Relaxed structures: Sc2AuGa3

In Sc2AuGa3, every Au atom was replaced by Cu, Ag or Cd. Each began in the structure of Sc2AuGa3, and the atoms and the lattice relaxed within its symmetry.

Sc2AuGa3 (P3m1), relaxed in SOGGA (VASP):
{"group": "P3m1", "cell": {"a": 4.306, "c": 6.601}, "sites": [["Au", "1b", "1/3", "2/3", 0.1981], ["Ga", "1b", "1/3", "2/3", 0.7848], ["Ga", "1c", "2/3", "1/3", 0.2747], ["Ga", "1c", "2/3", "1/3", 0.693], ["Sc", "1a", 0, 0, 0.0007], ["Sc", "1a", 0, 0, 0.4842]]}

Sc2AuGa3 (P3m1), relaxed in r2SCAN+SOC (our DFT code):
{"group": "P3m1", "cell": {"a": 4.319, "c": 6.772}, "sites": [["Au", "1b", "1/3", "2/3", 0.1929], ["Ga", "1b", "1/3", "2/3", 0.7887], ["Ga", "1c", "2/3", "1/3", 0.2793], ["Ga", "1c", "2/3", "1/3", 0.6879], ["Sc", "1a", 0, 0, 0.0037], ["Sc", "1a", 0, 0, 0.4829]]}

Sc2AuGa3 (P3m1), relaxed in HSE06 (our DFT code):
{"group": "P3m1", "cell": {"a": 4.342, "c": 6.756}, "sites": [["Au", "1b", "1/3", "2/3", 0.1952], ["Ga", "1b", "1/3", "2/3", 0.7887], ["Ga", "1c", "2/3", "1/3", 0.2774], ["Ga", "1c", "2/3", "1/3", 0.6885], ["Sc", "1a", 0, 0, 0.0033], ["Sc", "1a", 0, 0, 0.4823]]}

Sc2CuGa3 (P3m1), relaxed in SOGGA (VASP):
{"group": "P3m1", "cell": {"a": 4.197, "c": 6.553}, "sites": [["Cu", "1b", "1/3", "2/3", 0.1991], ["Ga", "1b", "1/3", "2/3", 0.7938], ["Ga", "1c", "2/3", "1/3", 0.2618], ["Ga", "1c", "2/3", "1/3", 0.6938], ["Sc", "1a", 0, 0, 0.0071], ["Sc", "1a", 0, 0, 0.48]]}

Sc2CuGa3 (P3m1), relaxed in r2SCAN+SOC (our DFT code):
{"group": "P3m1", "cell": {"a": 4.216, "c": 6.696}, "sites": [["Cu", "1b", "1/3", "2/3", 0.1946], ["Ga", "1b", "1/3", "2/3", 0.7966], ["Ga", "1c", "2/3", "1/3", 0.266], ["Ga", "1c", "2/3", "1/3", 0.6896], ["Sc", "1a", 0, 0, 0.0099], ["Sc", "1a", 0, 0, 0.4788]]}

Sc2AgGa3 (P3m1), relaxed in PBEsol (our DFT code):
{"group": "P3m1", "cell": {"a": 4.319, "c": 6.645}, "sites": [["Ag", "1b", "1/3", "2/3", 0.2015], ["Ga", "1b", "1/3", "2/3", 0.7871], ["Ga", "1c", "2/3", "1/3", 0.2742], ["Ga", "1c", "2/3", "1/3", 0.6907], ["Sc", "1a", 0, 0, 0.4835], ["Sc", "1a", 0, 0, 0.9985]]}

Sc2AgGa3 (P3m1), relaxed in SOGGA (VASP):
{"group": "P3m1", "cell": {"a": 4.314, "c": 6.598}, "sites": [["Ag", "1b", "1/3", "2/3", 0.203], ["Ga", "1b", "1/3", "2/3", 0.7854], ["Ga", "1c", "2/3", "1/3", 0.2724], ["Ga", "1c", "2/3", "1/3", 0.6929], ["Sc", "1a", 0, 0, 0.4839], ["Sc", "1a", 0, 0, 0.9979]]}

Sc2AgGa3 (P3m1), relaxed in r2SCAN+SOC (our DFT code):
{"group": "P3m1", "cell": {"a": 4.336, "c": 6.766}, "sites": [["Ag", "1b", "1/3", "2/3", 0.1981], ["Ga", "1b", "1/3", "2/3", 0.789], ["Ga", "1c", "2/3", "1/3", 0.2785], ["Ga", "1c", "2/3", "1/3", 0.6874], ["Sc", "1a", 0, 0, 0.0001], ["Sc", "1a", 0, 0, 0.4824]]}

Sc2AgGa3 (P3m1), relaxed in HSE06 (our DFT code):
{"group": "P3m1", "cell": {"a": 4.36, "c": 6.753}, "sites": [["Ag", "1b", "1/3", "2/3", 0.2003], ["Ga", "1b", "1/3", "2/3", 0.7887], ["Ga", "1c", "2/3", "1/3", 0.2762], ["Ga", "1c", "2/3", "1/3", 0.6881], ["Sc", "1a", 0, 0, 0], ["Sc", "1a", 0, 0, 0.4822]]}

Sc2CdGa3 (P3m1), relaxed in PBEsol (our DFT code):
{"group": "P3m1", "cell": {"a": 4.396, "c": 6.539}, "sites": [["Cd", "1b", "1/3", "2/3", 0.2072], ["Ga", "1b", "1/3", "2/3", 0.7672], ["Ga", "1c", "2/3", "1/3", 0.2799], ["Ga", "1c", "2/3", "1/3", 0.7083], ["Sc", "1a", 0, 0, 0.4901], ["Sc", "1a", 0, 0, 0.9828]]}

Sc2CdGa3 (P3m1), relaxed in SOGGA (VASP):
{"group": "P3m1", "cell": {"a": 4.392, "c": 6.504}, "sites": [["Cd", "1b", "1/3", "2/3", 0.2086], ["Ga", "1b", "1/3", "2/3", 0.7651], ["Ga", "1c", "2/3", "1/3", 0.2779], ["Ga", "1c", "2/3", "1/3", 0.7103], ["Sc", "1a", 0, 0, 0.4904], ["Sc", "1a", 0, 0, 0.9832]]}

Sc2CdGa3 (P3m1), relaxed in r2SCAN+SOC (our DFT code):
{"group": "P3m1", "cell": {"a": 4.415, "c": 6.65}, "sites": [["Cd", "1b", "1/3", "2/3", 0.2048], ["Ga", "1b", "1/3", "2/3", 0.7695], ["Ga", "1c", "2/3", "1/3", 0.2838], ["Ga", "1c", "2/3", "1/3", 0.7053], ["Sc", "1a", 0, 0, 0.49], ["Sc", "1a", 0, 0, 0.9822]]}

Sc2CdGa3 (P3m1), relaxed in HSE06 (our DFT code):
{"group": "P3m1", "cell": {"a": 4.443, "c": 6.628}, "sites": [["Cd", "1b", "1/3", "2/3", 0.2066], ["Ga", "1b", "1/3", "2/3", 0.7684], ["Ga", "1c", "2/3", "1/3", 0.2815], ["Ga", "1c", "2/3", "1/3", 0.7061], ["Sc", "1a", 0, 0, 0.4901], ["Sc", "1a", 0, 0, 0.9827]]}

Sc2CdGa3 (P3m1), relaxed in optB88-vdW (CP2K):
{"group": "P3m1", "cell": {"a": 4.474, "c": 6.656}, "sites": [["Cd", "1b", "1/3", "2/3", 0.2052], ["Ga", "1b", "1/3", "2/3", 0.7701], ["Ga", "1c", "2/3", "1/3", 0.2843], ["Ga", "1c", "2/3", "1/3", 0.7052], ["Sc", "1a", 0, 0, 0.49], ["Sc", "1a", 0, 0, 0.9808]]}

Sc2CuGa3 (P3m1), held on the lattice of Sc2AuGa3, relaxed in r2SCAN (our DFT code):
{"group": "P3m1", "cell": {"a": 4.324, "c": 6.774}, "sites": [["Cu", "1b", "1/3", "2/3", 0.1927], ["Ga", "1b", "1/3", "2/3", 0.7993], ["Ga", "1c", "2/3", "1/3", 0.2662], ["Ga", "1c", "2/3", "1/3", 0.6873], ["Sc", "1a", 0, 0, 0.0112], ["Sc", "1a", 0, 0, 0.4787]]}

Sc2CuGa3 (P3m1), held on the lattice of Sc2AuGa3, relaxed in PBEsol (our DFT code):
{"group": "P3m1", "cell": {"a": 4.311, "c": 6.65}, "sites": [["Cu", "1b", "1/3", "2/3", 0.1961], ["Ga", "1b", "1/3", "2/3", 0.798], ["Ga", "1c", "2/3", "1/3", 0.2627], ["Ga", "1c", "2/3", "1/3", 0.6901], ["Sc", "1a", 0, 0, 0.009], ["Sc", "1a", 0, 0, 0.4796]]}

Sc2CuGa3 (P3m1), held on the lattice of Sc2AuGa3, relaxed in SOGGA (VASP):
{"group": "P3m1", "cell": {"a": 4.306, "c": 6.601}, "sites": [["Cu", "1b", "1/3", "2/3", 0.1981], ["Ga", "1b", "1/3", "2/3", 0.796], ["Ga", "1c", "2/3", "1/3", 0.2613], ["Ga", "1c", "2/3", "1/3", 0.6923], ["Sc", "1a", 0, 0, 0.0077], ["Sc", "1a", 0, 0, 0.4801]]}

Sc2CuGa3 (P3m1), held on the lattice of Sc2AuGa3, relaxed in r2SCAN+SOC (our DFT code):
{"group": "P3m1", "cell": {"a": 4.319, "c": 6.771}, "sites": [["Cu", "1b", "1/3", "2/3", 0.1928], ["Ga", "1b", "1/3", "2/3", 0.7991], ["Ga", "1c", "2/3", "1/3", 0.2663], ["Ga", "1c", "2/3", "1/3", 0.6875], ["Sc", "1a", 0, 0, 0.0111], ["Sc", "1a", 0, 0, 0.4787]]}

Sc2CuGa3 (P3m1), held on the lattice of Sc2AuGa3, relaxed in HSE06 (our DFT code):
{"group": "P3m1", "cell": {"a": 4.343, "c": 6.756}, "sites": [["Cu", "1b", "1/3", "2/3", 0.1964], ["Ga", "1b", "1/3", "2/3", 0.7978], ["Ga", "1c", "2/3", "1/3", 0.2652], ["Ga", "1c", "2/3", "1/3", 0.6879], ["Sc", "1a", 0, 0, 0.0095], ["Sc", "1a", 0, 0, 0.4786]]}
